Relaxed structures from a DFT study of the reaction O-H* + Ta(NMe2)5 → O-Ta(NMe2)4* + HNMe2 (first ligand exchange) on amorphous Ta2O5 with 4.7 OH per nm²

They can include metastable forms and reference structures, such as a clean host or a free molecule. Learned potentials proposed many of the starting structures, and made any amorphous part.

A slab (C10H42N5O66Ta25), relaxed in r2SCAN+rVV10 with the first 49 atoms held:
148
Lattice="11.1278 0 0 -0.443 11.4116 0 0 0 32.5" pbc="T T F"
H 3.724 9.519 6
H 2.882 7.387 6.176
O 2.842 9.295 6.318
O 2.924 6.495 6.567
H 0.595 9.244 6.573
H 1.854 0.684 7.546
O 0.745 9.534 7.479
H 6.773 5.905 7.679
O 9.882 7.999 7.74
O 7.698 6.181 7.752
O 4.599 10.291 7.785
O 2.536 0.328 8.125
O 4.84 5.154 8.054
Ta 2.679 9.712 8.248
Ta 3.183 6.081 8.387
O 7.596 0.341 8.471
O 9.711 10.951 8.577
H 5.228 4.593 8.747
O 1.61 5.16 8.701
O 10.525 2.332 8.774
O 10.202 5.142 8.752
Ta 9.133 6.652 8.841
O 3.209 7.957 8.753
Ta 5.841 0.005 9.033
O 1.934 2.64 8.963
Ta 10.502 9.309 9.037
O 4.866 1.625 9.154
Ta 9.224 1.087 9.33
Ta 0.371 3.85 9.551
O 7.918 2.576 9.663
O 1.227 9.525 9.707
Ta 3.028 1.444 9.814
O 8.508 8.423 9.819
O 3.427 10.754 9.916
O -0.254 7.551 10.129
O 3.652 5.793 10.381
O 8.093 5.995 10.474
O 5.946 4.169 10.618
O 5.814 10.594 10.649
Ta 7.89 4.029 10.814
O 9.86 3.814 10.904
O 9.649 0.663 11.041
O 5.704 8.032 10.97
O 10.435 9.963 11.014
O 1.763 1.004 11.234
O 3.557 2.826 11.165
O 1.224 3.877 11.188
Ta 7.494 7.897 11.373
O 2.809 8.551 11.393
Ta 4.325 4.608 11.55
Ta 0.795 8.426 11.559
Ta 4.368 9.515 11.58
Ta -0.226 11.41 12.224
O 1.26 6.784 12.436
O -0.045 2.032 12.537
O 7.698 9.387 12.489
O 3.765 11.15 12.52
O 8.002 3.54 12.592
Ta 1.945 2.716 12.718
O 10.223 8.088 12.732
O 1.001 9.999 12.714
O 5.383 5.513 12.862
Ta 10.048 3.593 12.979
O 2.926 4.592 12.967
O 9.994 5.43 12.985
O 7.72 6.807 12.983
O 4.859 8.974 13.349
O 3.558 2.229 13.645
O 9.68 11.105 13.695
O 1.579 0.868 13.787
O 0.789 3.906 13.852
Ta 1.771 5.85 14.046
Ta 3.414 0.319 14.072
Ta 9.654 6.998 14.099
Ta 8.18 10.15 14.19
O 6.684 11.285 14.243
Ta 6.539 5.892 14.294
O 3.054 7.145 14.396
O 9.384 3.098 14.724
O 0.15 6.653 14.942
O 2.874 9.978 14.948
O 8.67 8.468 14.977
O 8.348 5.629 15.148
Ta 4.17 8.591 15.108
O 6.289 4.207 15.194
O 5.706 7.178 15.238
O 4.729 0.759 15.456
Ta 7.974 3.615 15.848
O 2.294 5.197 15.842
Ta 6.402 0.188 16.08
O 5.326 9.724 16.137
H 1.815 4.468 16.244
O 7.951 10.679 16.209
O 7.335 1.923 16.27
H 3.082 6.857 16.658
O 3.55 7.678 16.933
H 8.201 10.028 16.869
H 4.753 5.518 16.975
H 2.039 9.664 17.279
H 6.364 6.717 17.417
H 3.963 4.057 17.538
O 8.527 4.189 17.575
H 2.973 11.137 17.572
H 8.921 5.06 17.683
H 0.301 6.184 17.676
C 4.58 4.906 17.855
H 5.618 8.841 17.881
O 6.167 0.192 18
C 2.358 10.362 18.049
H 7.71 7.663 18.063
H 5.542 4.492 18.195
C 6.734 7.221 18.301
H -0.159 8.465 18.395
H 1.464 10.866 18.447
H 5.137 10.952 18.398
H 1.595 5.266 18.451
C 0.842 6.029 18.621
N 5.774 8.262 18.714
N 3.936 5.661 18.917
H 6.859 6.495 19.106
N 1.458 7.275 19.06
Ta 3.43 7.645 19.083
N 3.082 9.679 19.116
C 0.397 8.235 19.317
H 7.265 9.665 19.302
H 0.125 5.667 19.372
H 2.977 3.909 19.605
C 6.42 9.116 19.729
H 0.79 9.163 19.721
H 4.286 0.106 19.884
C 3.605 4.727 19.986
H 10.804 7.818 20.035
H 5.715 9.834 20.138
C 3.297 10.619 20.205
H 4.51 4.258 20.4
H 6.787 8.49 20.539
H 2.332 10.977 20.599
H 3.063 5.219 20.792
H 5.623 6.603 21.005
H 3.842 10.153 21.023
N 3.776 7.597 21.056
H 1.922 8.467 21.548
C 4.923 7.024 21.726
C 2.76 7.962 22.026
H 5.45 7.769 22.338
H 4.613 6.215 22.402
H 2.373 7.069 22.539
H 3.166 8.632 22.796

A slab (C10H42N5O66Ta25), relaxed in r2SCAN+rVV10 with the first 49 atoms held:
148
Lattice="11.1278 0 0 -0.443 11.4116 0 0 0 32.5" pbc="T T F"
H 3.724 9.519 6
H 2.882 7.387 6.176
O 2.842 9.295 6.318
O 2.924 6.495 6.567
H 0.595 9.244 6.573
H 1.854 0.684 7.546
O 0.745 9.534 7.479
H 6.773 5.905 7.679
O 9.882 7.999 7.74
O 7.698 6.181 7.752
O 4.599 10.291 7.785
O 2.536 0.328 8.125
O 4.84 5.154 8.054
Ta 2.679 9.712 8.248
Ta 3.183 6.081 8.387
O 7.596 0.341 8.471
O 9.711 10.951 8.577
H 5.228 4.593 8.747
O 1.61 5.16 8.701
O 10.525 2.332 8.774
O 10.202 5.142 8.752
Ta 9.133 6.652 8.841
O 3.209 7.957 8.753
Ta 5.841 0.005 9.033
O 1.934 2.64 8.963
Ta 10.502 9.309 9.037
O 4.866 1.625 9.154
Ta 9.224 1.087 9.33
Ta 0.371 3.85 9.551
O 7.918 2.576 9.663
O 1.227 9.525 9.707
Ta 3.028 1.444 9.814
O 8.508 8.423 9.819
O 3.427 10.754 9.916
O -0.254 7.551 10.129
O 3.652 5.793 10.381
O 8.093 5.995 10.474
O 5.946 4.169 10.618
O 5.814 10.594 10.649
Ta 7.89 4.029 10.814
O 9.86 3.814 10.904
O 9.649 0.663 11.041
O 5.704 8.032 10.97
O 10.435 9.963 11.014
O 1.763 1.004 11.234
O 3.557 2.826 11.165
O 1.224 3.877 11.188
Ta 7.494 7.897 11.373
O 2.809 8.551 11.393
Ta 4.325 4.61 11.55
Ta 0.796 8.428 11.56
Ta 4.368 9.515 11.581
Ta 0.215 0.002 12.221
O 1.262 6.786 12.439
O -0.048 2.034 12.532
O 7.704 9.389 12.481
O 3.757 11.147 12.518
O 8.002 3.541 12.595
Ta 1.943 2.717 12.716
O 10.227 8.091 12.737
O 1.006 10.004 12.71
O 5.376 5.535 12.855
Ta 10.049 3.594 12.983
O 2.93 4.589 12.971
O 9.991 5.433 12.984
O 7.721 6.81 12.983
O 4.857 8.979 13.352
O 3.553 2.22 13.639
O 9.681 11.105 13.695
O 1.566 0.869 13.791
O 0.79 3.91 13.848
Ta 1.774 5.85 14.047
Ta 3.397 0.311 14.067
Ta 9.656 6.997 14.099
Ta 8.183 10.146 14.185
O 6.674 11.268 14.224
Ta 6.526 5.907 14.292
O 3.068 7.137 14.392
O 9.402 3.101 14.73
O 0.153 6.656 14.938
O 2.862 9.972 14.948
O 8.664 8.465 14.974
O 8.338 5.618 15.139
Ta 4.163 8.59 15.11
O 6.26 4.229 15.192
O 5.71 7.199 15.243
O 4.708 0.753 15.451
Ta 7.961 3.636 15.818
O 2.275 5.212 15.853
Ta 6.392 0.185 16.048
O 7.318 1.932 16.178
O 5.309 9.734 16.153
O 7.95 10.683 16.197
H 1.739 4.54 16.282
H 3.063 6.859 16.66
O 3.543 7.674 16.933
H 8.186 10.023 16.854
H 4.721 5.495 16.967
H 2.054 9.675 17.301
H 6.358 6.636 17.431
H 3.923 4.044 17.545
O 8.451 4.131 17.59
H 3.011 11.135 17.582
H 0.275 6.203 17.747
H 5.635 8.799 17.847
C 4.554 4.887 17.851
O 6.237 0.25 17.983
H 7.719 7.612 17.986
C 2.392 10.368 18.067
H 5.518 4.463 18.174
H 8.351 3.501 18.309
C 6.754 7.18 18.278
H 5.242 11 18.412
H 1.594 5.279 18.481
H -0.131 8.493 18.456
H 1.51 10.883 18.477
C 0.848 6.045 18.67
N 5.801 8.23 18.686
N 3.939 5.651 18.922
H 6.917 6.488 19.105
N 1.484 7.288 19.096
Ta 3.455 7.642 19.086
N 3.122 9.677 19.125
H 7.302 9.64 19.228
H 0.147 5.687 19.437
C 0.433 8.255 19.369
H 2.976 3.911 19.633
C 6.462 9.099 19.675
H 0.838 9.177 19.775
H 4.354 0.098 19.878
C 3.618 4.725 19.999
H -0.284 7.838 20.091
H 5.764 9.822 20.087
C 3.363 10.615 20.208
H 4.526 4.248 20.398
H 6.844 8.486 20.49
H 2.408 10.985 20.617
H 3.096 5.224 20.814
H 5.676 6.601 20.972
H 3.916 10.145 21.019
N 3.832 7.597 21.056
H 1.989 8.469 21.579
C 4.99 7.023 21.706
C 2.834 7.964 22.043
H 5.53 7.767 22.308
H 4.691 6.215 22.388
H 2.455 7.072 22.564
H 3.255 8.633 22.806

A slab (C10H42N5O66Ta25), relaxed in r2SCAN+rVV10 with the first 49 atoms held:
148
Lattice="11.1278 0 0 -0.443 11.4116 0 0 0 32.5" pbc="T T F"
H 3.724 9.519 6
H 2.882 7.387 6.176
O 2.842 9.295 6.318
O 2.924 6.495 6.567
H 0.595 9.244 6.573
H 1.854 0.684 7.546
O 0.745 9.534 7.479
H 6.773 5.905 7.679
O 9.882 7.999 7.74
O 7.698 6.181 7.752
O 4.599 10.291 7.785
O 2.536 0.328 8.125
O 4.84 5.154 8.054
Ta 2.679 9.712 8.248
Ta 3.183 6.081 8.387
O 7.596 0.341 8.471
O 9.711 10.951 8.577
H 5.228 4.593 8.747
O 1.61 5.16 8.701
O 10.525 2.332 8.774
O 10.202 5.142 8.752
Ta 9.133 6.652 8.841
O 3.209 7.957 8.753
Ta 5.841 0.005 9.033
O 1.934 2.64 8.963
Ta 10.502 9.309 9.037
O 4.866 1.625 9.154
Ta 9.224 1.087 9.33
Ta 0.371 3.85 9.551
O 7.918 2.576 9.663
O 1.227 9.525 9.707
Ta 3.028 1.444 9.814
O 8.508 8.423 9.819
O 3.427 10.754 9.916
O -0.254 7.551 10.129
O 3.652 5.793 10.381
O 8.093 5.995 10.474
O 5.946 4.169 10.618
O 5.814 10.594 10.649
Ta 7.89 4.029 10.814
O 9.86 3.814 10.904
O 9.649 0.663 11.041
O 5.704 8.032 10.97
O 10.435 9.963 11.014
O 1.763 1.004 11.234
O 3.557 2.826 11.165
O 1.224 3.877 11.188
Ta 7.494 7.897 11.373
O 2.809 8.551 11.393
Ta 4.325 4.61 11.55
Ta 0.795 8.427 11.56
Ta 4.367 9.516 11.58
Ta 0.216 0.001 12.221
O 1.264 6.788 12.441
O -0.048 2.034 12.533
O 7.703 9.39 12.481
O 3.759 11.149 12.517
O 8.002 3.54 12.595
Ta 1.942 2.719 12.716
O 10.225 8.09 12.736
O 1.006 10.004 12.71
O 5.376 5.533 12.857
Ta 10.048 3.594 12.983
O 2.928 4.594 12.969
O 9.989 5.433 12.985
O 7.719 6.81 12.984
O 4.855 8.978 13.352
O 3.553 2.225 13.638
O 9.683 11.106 13.695
O 1.569 0.87 13.791
O 0.789 3.911 13.848
Ta 3.401 0.317 14.067
Ta 1.774 5.852 14.052
Ta 9.655 6.997 14.1
Ta 8.185 10.147 14.184
O 6.679 11.274 14.222
Ta 6.524 5.907 14.293
O 3.06 7.143 14.408
O 9.402 3.104 14.731
O 0.152 6.656 14.939
O 8.664 8.466 14.974
O 2.865 9.979 14.951
O 8.338 5.62 15.14
Ta 4.165 8.597 15.111
O 6.261 4.231 15.197
O 5.708 7.199 15.243
O 4.715 0.76 15.449
Ta 7.964 3.641 15.822
O 2.277 5.196 15.851
Ta 6.398 0.192 16.047
O 5.316 9.739 16.147
O 7.324 1.935 16.184
O 7.953 10.687 16.196
H 1.759 4.499 16.26
H 3.072 6.882 16.678
O 3.552 7.696 16.945
H 8.188 10.026 16.854
H 4.734 5.523 16.987
H 2.081 9.712 17.308
H 6.376 6.668 17.426
H 3.924 4.078 17.564
O 8.453 4.138 17.594
H 3.023 11.181 17.594
H 0.285 6.281 17.746
C 4.56 4.917 17.871
H 5.657 8.825 17.851
O 6.231 0.247 17.981
H 7.74 7.627 18.003
C 2.413 10.406 18.076
H 5.52 4.489 18.198
H 8.361 3.506 18.313
C 6.769 7.201 18.282
H 5.223 10.999 18.398
H 1.603 5.34 18.457
H -0.112 8.556 18.493
H 1.526 10.91 18.488
C 0.861 6.105 18.665
N 5.821 8.256 18.689
N 3.945 5.687 18.939
H 6.918 6.501 19.104
N 1.503 7.338 19.109
Ta 3.475 7.681 19.099
N 3.15 9.72 19.132
H 7.333 9.653 19.236
H 0.161 5.736 19.428
C 0.458 8.306 19.4
H 2.959 3.958 19.647
C 6.486 9.122 19.68
H 0.871 9.224 19.811
H 4.371 0.148 19.878
C 3.609 4.765 20.015
H -0.254 7.887 20.123
H 5.793 9.853 20.086
C 3.389 10.662 20.214
H 4.509 4.28 20.42
H 6.857 8.507 20.498
H 2.433 11.024 20.626
H 3.087 5.272 20.826
H 5.691 6.625 20.981
H 3.95 10.198 21.022
N 3.857 7.638 21.068
H 2.024 8.531 21.595
C 5.009 7.051 21.716
C 2.865 8.016 22.056
H 5.555 7.789 22.321
H 4.702 6.244 22.396
H 2.477 7.129 22.579
H 3.294 8.682 22.818

A slab (C10H42N5O66Ta25), relaxed in r2SCAN+rVV10 with the first 49 atoms held:
148
Lattice="11.1278 0 0 -0.443 11.4116 0 0 0 32.5" pbc="T T F"
H 3.724 9.519 6
H 2.882 7.387 6.176
O 2.842 9.295 6.318
O 2.924 6.495 6.567
H 0.595 9.244 6.573
H 1.854 0.684 7.546
O 0.745 9.534 7.479
H 6.773 5.905 7.679
O 9.882 7.999 7.74
O 7.698 6.181 7.752
O 4.599 10.292 7.785
O 2.536 0.328 8.125
O 4.84 5.154 8.054
Ta 2.679 9.712 8.248
Ta 3.183 6.081 8.387
O 7.596 0.341 8.471
O 9.711 10.951 8.577
H 5.228 4.592 8.747
O 1.61 5.16 8.701
O 10.525 2.332 8.774
O 10.202 5.142 8.752
Ta 9.133 6.652 8.841
O 3.209 7.957 8.753
Ta 5.841 0.005 9.033
O 1.934 2.64 8.963
Ta 10.502 9.309 9.037
O 4.866 1.625 9.154
Ta 9.224 1.087 9.33
Ta 0.372 3.85 9.551
O 7.918 2.576 9.663
O 1.227 9.526 9.707
Ta 3.028 1.444 9.814
O 8.508 8.423 9.819
O 3.427 10.754 9.916
O -0.254 7.551 10.128
O 3.652 5.792 10.381
O 8.093 5.994 10.474
O 5.946 4.169 10.618
O 5.814 10.594 10.649
Ta 7.89 4.029 10.814
O 9.86 3.814 10.904
O 9.649 0.663 11.041
O 5.704 8.032 10.97
O 10.435 9.963 11.014
O 1.763 1.004 11.234
O 3.557 2.826 11.165
O 1.224 3.877 11.188
Ta 7.494 7.897 11.373
O 2.809 8.551 11.393
Ta 0.808 8.426 11.545
Ta 4.325 4.615 11.552
Ta 4.378 9.516 11.608
Ta -0.206 11.398 12.217
O 1.217 6.758 12.407
O 7.708 9.408 12.452
O 3.788 11.197 12.536
O -0.03 2.024 12.567
O 8.012 3.502 12.587
Ta 1.965 2.712 12.717
O 10.197 8.089 12.709
O 0.982 9.973 12.732
O 5.359 5.54 12.873
Ta 10.042 3.577 12.975
O 2.915 4.597 12.951
O 9.967 5.418 12.994
O 7.694 6.809 12.989
O 4.833 8.983 13.345
O 3.59 2.291 13.676
O 9.686 11.114 13.671
O 1.65 0.869 13.784
O 0.795 3.912 13.851
Ta 1.723 5.829 14.018
Ta 3.504 0.386 14.109
Ta 9.634 7.005 14.066
O 3.039 7.15 14.237
Ta 8.187 10.153 14.172
Ta 6.473 5.957 14.319
O 6.608 11.19 14.256
O 9.404 3.154 14.75
O 0.13 6.667 14.919
O 8.605 8.465 14.931
O 2.878 10.05 14.974
Ta 4.002 8.526 15.112
O 6.255 4.286 15.232
O 8.318 5.672 15.157
O 5.637 7.225 15.274
O 4.798 0.779 15.547
H -0.163 10.09 15.688
Ta 7.987 3.754 15.836
O 2.323 5.279 15.828
Ta 6.534 0.28 16.082
O 8.112 10.869 16.106
O 7.324 2.035 16.188
O 5.365 9.693 16.165
H 1.883 4.56 16.288
H 10.412 8.69 16.62
C -0.145 9.615 16.678
H 0.341 0.943 16.826
H 3.044 6.898 16.773
O 3.369 7.818 16.786
H 8.829 10.781 16.795
H 0.898 9.364 16.903
H 5.571 9.319 17.029
H 7.731 8.691 17.286
O 8.481 4.236 17.608
H 1.596 0.089 17.741
C 0.524 0.331 17.72
H 0.441 6.773 17.745
H 7.724 6.982 17.73
N 10.414 10.515 17.687
O 6.152 11.404 17.953
H 9.334 1.342 18.084
C 7.504 7.994 18.095
H 8.432 3.604 18.333
H 6.426 8.03 18.314
H 9.946 6.624 18.43
H 6.966 11.171 18.486
H 0.3 0.935 18.599
C -0.145 6.854 18.672
H 2.008 8.342 18.653
C 8.95 1.297 19.103
H 7.96 1.779 19.103
N -0.015 8.174 19.265
N 8.268 8.302 19.289
H 0.231 6.079 19.358
Ta 9.71 9.63 19.386
N 8.385 11.333 19.549
C 1.389 8.435 19.552
H 9.608 1.907 19.748
H 1.523 9.439 19.96
H 8.246 6.344 20.075
H 1.777 7.714 20.286
C 8 7.373 20.369
H 7.034 0.337 20.597
H 6.939 7.399 20.645
C 7.577 11.295 20.768
H 10.818 0.756 20.923
H 7.416 10.264 21.089
N 10.438 10.08 21.186
H 8.586 7.626 21.255
C 0.046 0.015 21.636
H 8.493 0.423 21.6
H 1.129 0.153 21.761
H 10.782 8.099 21.798
C -0.237 9.115 22.171
H 0.821 9.273 22.422
H 10.706 0.224 22.608
H 10.315 9.216 23.102

A slab (H12O66Ta24), relaxed in r2SCAN+rVV10 with the first 49 atoms held:
102
Lattice="11.1278 0 0 -0.443 11.4116 0 0 0 32.5" pbc="T T F"
H 3.724 9.519 6
H 2.882 7.387 6.176
O 2.842 9.295 6.318
O 2.924 6.495 6.567
H 0.595 9.244 6.573
H 1.854 0.684 7.546
O 0.745 9.534 7.479
H 6.773 5.905 7.679
O 9.882 7.999 7.74
O 7.698 6.181 7.752
O 4.599 10.292 7.785
O 2.536 0.328 8.125
O 4.84 5.154 8.054
Ta 2.679 9.712 8.248
Ta 3.183 6.081 8.387
O 7.596 0.341 8.471
O 9.711 10.951 8.577
H 5.228 4.592 8.747
O 1.61 5.16 8.701
O 10.525 2.332 8.774
O 10.202 5.142 8.752
Ta 9.133 6.652 8.841
O 3.209 7.957 8.753
Ta 5.841 0.005 9.033
O 1.934 2.64 8.963
Ta 10.502 9.309 9.037
O 4.866 1.625 9.154
Ta 9.224 1.087 9.33
Ta 0.372 3.85 9.551
O 7.918 2.576 9.663
O 1.227 9.526 9.707
Ta 3.028 1.444 9.814
O 8.508 8.423 9.819
O 3.427 10.754 9.916
O -0.254 7.551 10.128
O 3.652 5.792 10.381
O 8.093 5.994 10.474
O 5.946 4.169 10.618
O 5.814 10.594 10.649
Ta 7.89 4.029 10.814
O 9.86 3.814 10.904
O 9.649 0.663 11.041
O 5.704 8.032 10.97
O 10.435 9.963 11.014
O 1.763 1.004 11.234
O 3.557 2.826 11.165
O 1.224 3.877 11.188
Ta 7.494 7.897 11.373
O 2.809 8.551 11.393
Ta 0.809 8.425 11.547
Ta 4.326 4.611 11.551
Ta 4.376 9.519 11.609
Ta -0.207 11.405 12.215
O 1.223 6.759 12.406
O 7.698 9.405 12.473
O 3.761 11.207 12.504
O -0.045 2.03 12.557
O 8.005 3.506 12.585
Ta 1.95 2.718 12.716
O 10.205 8.091 12.715
O 0.993 9.984 12.72
O 2.918 4.599 12.949
O 5.371 5.518 12.883
Ta 10.035 3.586 12.977
O 9.956 5.424 12.993
O 7.697 6.822 12.998
O 4.845 9.026 13.349
O 3.561 2.282 13.675
O 9.7 11.104 13.692
O 1.614 0.872 13.768
O 0.787 3.922 13.845
Ta 1.745 5.835 14.02
Ta 3.459 0.364 14.076
Ta 9.652 7.011 14.084
O 3.053 7.173 14.227
Ta 8.204 10.147 14.167
O 6.697 11.306 14.244
Ta 6.484 5.955 14.323
O 9.384 3.145 14.747
O 0.149 6.649 14.915
O 8.67 8.484 14.967
O 2.883 10.055 14.975
Ta 4.011 8.531 15.129
O 8.329 5.667 15.152
O 5.666 7.262 15.244
O 6.27 4.289 15.266
O 4.802 0.799 15.458
O 2.361 5.278 15.812
Ta 8.004 3.762 15.86
Ta 6.504 0.319 16.041
O 5.342 9.751 16.212
O 8.01 10.744 16.163
O 7.341 2.029 16.266
H 1.911 4.586 16.304
H 3.05 6.904 16.799
O 3.4 7.814 16.783
H 8.289 10.165 16.876
H 5.534 9.389 17.085
O 8.548 4.254 17.603
O 6.433 0.074 17.972
H 8.57 3.711 18.392
H 6.918 0.634 18.58

A slab (C8H35N4O66Ta25), relaxed in r2SCAN+rVV10 with the first 49 atoms held:
138
Lattice="11.1278 0 0 -0.443 11.4116 0 0 0 32.5" pbc="T T F"
H 3.724 9.519 6
H 2.882 7.387 6.176
O 2.842 9.295 6.318
O 2.924 6.495 6.567
H 0.595 9.244 6.573
H 1.854 0.684 7.546
O 0.745 9.534 7.479
H 6.773 5.905 7.679
O 9.882 7.999 7.74
O 7.698 6.181 7.752
O 4.599 10.291 7.785
O 2.536 0.328 8.125
O 4.84 5.154 8.054
Ta 2.679 9.712 8.248
Ta 3.183 6.081 8.387
O 7.596 0.341 8.471
O 9.711 10.951 8.577
H 5.228 4.593 8.747
O 1.61 5.16 8.701
O 10.525 2.332 8.774
O 10.202 5.142 8.752
Ta 9.133 6.652 8.841
O 3.209 7.957 8.753
Ta 5.841 0.005 9.033
O 1.934 2.64 8.963
Ta 10.502 9.309 9.037
O 4.866 1.625 9.154
Ta 9.224 1.087 9.33
Ta 0.371 3.85 9.551
O 7.918 2.576 9.663
O 1.227 9.525 9.707
Ta 3.028 1.444 9.814
O 8.508 8.423 9.819
O 3.427 10.754 9.916
O -0.254 7.551 10.129
O 3.652 5.793 10.381
O 8.093 5.995 10.474
O 5.946 4.169 10.618
O 5.814 10.594 10.649
Ta 7.89 4.029 10.814
O 9.86 3.814 10.904
O 9.649 0.663 11.041
O 5.704 8.032 10.97
O 10.435 9.963 11.014
O 1.763 1.004 11.234
O 3.557 2.826 11.165
O 1.224 3.877 11.188
Ta 7.494 7.897 11.373
O 2.809 8.551 11.393
Ta 4.327 4.609 11.545
Ta 0.814 8.423 11.546
Ta 4.376 9.515 11.612
Ta -0.213 11.401 12.217
O 1.245 6.758 12.408
O 7.709 9.375 12.498
O 3.743 11.204 12.508
O -0.048 2.024 12.556
O 8.008 3.514 12.586
Ta 1.949 2.713 12.716
O 10.24 8.104 12.727
O 1.008 9.994 12.713
O 9.982 5.435 12.948
O 5.37 5.524 12.875
Ta 10.051 3.595 12.969
O 2.931 4.59 12.955
O 7.719 6.798 12.977
O 4.807 9.028 13.358
O 3.553 2.263 13.688
O 9.708 11.079 13.71
O 1.597 0.868 13.777
O 0.797 3.918 13.842
Ta 1.775 5.84 14.022
Ta 3.435 0.347 14.078
Ta 9.675 6.989 14.062
O 6.651 11.252 14.143
Ta 8.219 10.122 14.216
Ta 6.494 5.972 14.298
O 3.055 7.187 14.261
O 9.4 3.21 14.734
O 0.159 6.617 14.922
O 8.672 8.431 14.949
O 2.869 10.056 15.028
O 8.335 5.672 15.137
O 5.686 7.304 15.193
Ta 4.027 8.554 15.171
O 6.262 4.332 15.281
O 4.794 0.767 15.465
Ta 7.989 3.77 15.849
O 2.38 5.258 15.816
Ta 6.539 0.293 15.911
H 9.874 1.068 15.971
O 7.344 2.012 16.099
O 7.971 10.688 16.14
O 5.361 9.748 16.237
H 1.959 4.526 16.274
H 0.425 0.97 16.504
H -0.273 10.126 16.483
H 0.203 8.43 16.606
C 10.53 1.238 16.816
H 3.049 6.864 16.772
O 3.416 7.768 16.803
H 5.967 9.293 16.901
H 10.545 2.316 17.034
H 7.871 7.27 17.111
C -0.09 9.313 17.183
H 6.168 6.956 17.496
O 8.516 4.205 17.608
H 0.765 9.586 17.815
O 6.836 0.127 17.922
H 10.157 6.926 17.946
C 7.113 7.348 17.89
N 10.117 0.49 17.986
H 8.546 5.098 17.968
N 9.854 9.018 17.994
Ta 8.37 10.334 18.126
N 6.973 8.729 18.329
H 5.691 11.161 18.46
H 7.384 6.696 18.74
C 10.05 7.751 18.668
H 0.93 0.648 18.792
H 4.904 8.551 18.807
C 11.014 0.849 19.074
H 10.947 1.923 19.302
H 9.229 7.525 19.343
H -0.15 7.777 19.256
C 5.867 8.774 19.286
H 8.163 1.405 19.741
H 5.81 9.745 19.782
H 10.793 0.281 19.975
H 6.009 8.026 20.08
N 8.122 10.782 20.058
C 8.185 0.678 20.552
H 8.464 8.834 20.769
H 7.191 0.651 21.022
C 8.297 9.842 21.145
H 8.893 1.029 21.316
H 7.413 9.818 21.798
H 9.158 10.117 21.772

A slab (C8H35N4O66Ta25), relaxed in r2SCAN+rVV10 with the first 49 atoms held:
138
Lattice="11.1278 0 0 -0.443 11.4116 0 0 0 32.5" pbc="T T F"
H 3.724 9.519 6
H 2.882 7.387 6.176
O 2.842 9.295 6.318
O 2.924 6.495 6.567
H 0.595 9.244 6.573
H 1.854 0.684 7.546
O 0.745 9.534 7.479
H 6.773 5.905 7.679
O 9.882 7.999 7.74
O 7.698 6.181 7.752
O 4.599 10.291 7.785
O 2.536 0.328 8.125
O 4.84 5.154 8.054
Ta 2.679 9.712 8.248
Ta 3.183 6.081 8.387
O 7.596 0.341 8.471
O 9.711 10.951 8.577
H 5.228 4.593 8.747
O 1.61 5.16 8.701
O 10.525 2.332 8.774
O 10.202 5.142 8.752
Ta 9.133 6.652 8.841
O 3.209 7.957 8.753
Ta 5.841 0.005 9.033
O 1.934 2.64 8.963
Ta 10.502 9.309 9.037
O 4.866 1.625 9.154
Ta 9.224 1.087 9.33
Ta 0.371 3.85 9.551
O 7.918 2.576 9.663
O 1.227 9.525 9.707
Ta 3.028 1.444 9.814
O 8.508 8.423 9.819
O 3.427 10.754 9.916
O -0.254 7.551 10.129
O 3.652 5.793 10.381
O 8.093 5.995 10.474
O 5.946 4.169 10.618
O 5.814 10.594 10.649
Ta 7.89 4.029 10.814
O 9.86 3.814 10.904
O 9.649 0.663 11.041
O 5.704 8.032 10.97
O 10.435 9.963 11.014
O 1.763 1.004 11.234
O 3.557 2.826 11.165
O 1.224 3.877 11.188
Ta 7.494 7.897 11.373
O 2.809 8.551 11.393
Ta 4.328 4.61 11.547
Ta 0.815 8.425 11.547
Ta 4.376 9.514 11.612
Ta -0.217 11.405 12.216
O 1.247 6.759 12.408
O -0.049 2.027 12.547
O 7.717 9.375 12.494
O 3.734 11.202 12.502
O 8.009 3.52 12.588
Ta 1.948 2.714 12.716
O 10.248 8.108 12.734
O 1.013 10.001 12.711
O 9.984 5.442 12.945
O 5.372 5.521 12.88
Ta 10.057 3.601 12.962
O 2.931 4.587 12.957
O 7.721 6.799 12.98
O 4.803 9.031 13.358
O 3.546 2.253 13.683
O 9.705 11.082 13.708
O 1.58 0.871 13.779
O 0.796 3.92 13.842
Ta 1.778 5.842 14.022
Ta 3.414 0.334 14.069
Ta 9.678 6.991 14.064
O 6.633 11.227 14.122
Ta 8.219 10.121 14.216
Ta 6.492 5.975 14.307
O 3.059 7.186 14.263
O 9.407 3.2 14.723
O 0.163 6.619 14.921
O 8.673 8.435 14.951
O 2.862 10.05 15.028
O 8.343 5.666 15.143
O 5.689 7.317 15.191
Ta 4.028 8.553 15.176
O 6.252 4.357 15.311
O 4.772 0.765 15.451
Ta 7.998 3.768 15.831
O 2.382 5.257 15.816
Ta 6.518 0.293 15.878
H 9.903 1.087 15.947
O 7.331 2.014 16.008
O 7.967 10.71 16.131
O 5.355 9.758 16.244
H 1.956 4.528 16.275
H 0.44 0.923 16.51
H -0.307 10.178 16.481
H 0.152 8.477 16.601
C 10.556 1.254 16.796
H 3.048 6.864 16.777
O 3.415 7.769 16.805
H 5.966 9.318 16.922
H 10.634 2.339 16.964
H 7.861 7.326 17.109
C -0.121 9.365 17.181
H 6.163 7.007 17.51
O 8.508 4.083 17.626
H 0.748 9.629 17.797
O 6.819 0.189 17.896
C 7.111 7.401 17.893
N 10.086 0.573 17.987
H 10.104 6.985 17.973
N 9.835 9.083 18.013
Ta 8.346 10.387 18.124
H 8.718 3.361 18.229
N 6.959 8.789 18.329
H 5.674 11.222 18.435
H 7.407 6.753 18.729
C 10.03 7.814 18.689
H 0.892 0.645 18.827
H 4.898 8.577 18.821
C 10.985 0.925 19.076
H 10.993 2.011 19.257
H -0.16 7.839 19.26
C 5.858 8.826 19.292
H 9.217 7.598 19.376
H 8.018 1.444 19.736
H 5.781 9.803 19.774
H 10.712 0.416 19.997
H 6.02 8.091 20.093
N 8.084 10.85 20.055
C 8.109 0.73 20.553
H 8.489 8.915 20.768
H 7.135 0.667 21.06
C 8.297 9.919 21.144
H 8.827 1.124 21.286
H 7.42 9.872 21.805
H 9.156 10.221 21.761
